Relaxed structures: Zr5TaSi4

In Zr5TaSi4, every Ta atom was replaced by Nb or Mo. Each began in the structure of Zr5TaSi4, and the atoms and the lattice relaxed within its symmetry.

Zr5NbSi4 (P4/m), relaxed in PBEsol (VASP):
{"group": "P4/m", "cell": {"a": 6.945, "c": 3.686}, "sites": [["Nb", "1c", 0.5, 0.5, 0], ["Si", "4j", 0.1248, 0.622, 0], ["Zr", "1a", 0, 0, 0], ["Zr", "4k", 0.1799, 0.3292, 0.5]]}

Zr5MoSi4 (P4/m), relaxed in PBEsol (VASP):
{"group": "P4/m", "cell": {"a": 6.874, "c": 3.7}, "sites": [["Mo", "1c", 0.5, 0.5, 0], ["Si", "4j", 0.127, 0.6224, 0], ["Zr", "1a", 0, 0, 0], ["Zr", "4k", 0.1815, 0.3313, 0.5]]}
